Relaxed crystal structures

Ag3CuIn4Te8 (P-4), relaxed in r2SCAN+rVV10:
{"group": "P-4", "cell": {"a": 6.39, "c": 12.734}, "sites": [["Ag", "1a", 0, 0, 0], ["Ag", "2g", 0, 0.5, 0.2578], ["Cu", "1d", 0.5, 0.5, 0.5], ["In", "1b", 0, 0, 0.5], ["In", "1c", 0.5, 0.5, 0], ["In", "2g", 0, 0.5, 0.7464], ["Te", "4h", 0.2424, 0.2506, 0.1276], ["Te", "4h", 0.2641, 0.7336, 0.3834]]}

Hg4BeIn2Te8 (I-4m2), relaxed in r2SCAN+rVV10:
{"group": "I-4m2", "cell": {"a": 8.824, "c": 12.634}, "sites": [["Hg", "8g", 0.2284, 0.2284, 0], ["Be", "2c", 0, 0.5, 0.25], ["In", "4e", 0, 0, 0.2451], ["Te", "8i", 0.2717, 0, 0.6321], ["Te", "8i", 0.2806, 0, 0.1443]]}

Cd4BeIn2Te8 (I-4m2), relaxed in r2SCAN+rVV10:
{"group": "I-4m2", "cell": {"a": 8.838, "c": 12.637}, "sites": [["Cd", "8g", 0.2359, 0.2359, 0], ["Be", "2c", 0, 0.5, 0.25], ["In", "4e", 0, 0, 0.2384], ["Te", "8i", 0.2694, 0, 0.6338], ["Te", "8i", 0.2798, 0, 0.141]]}
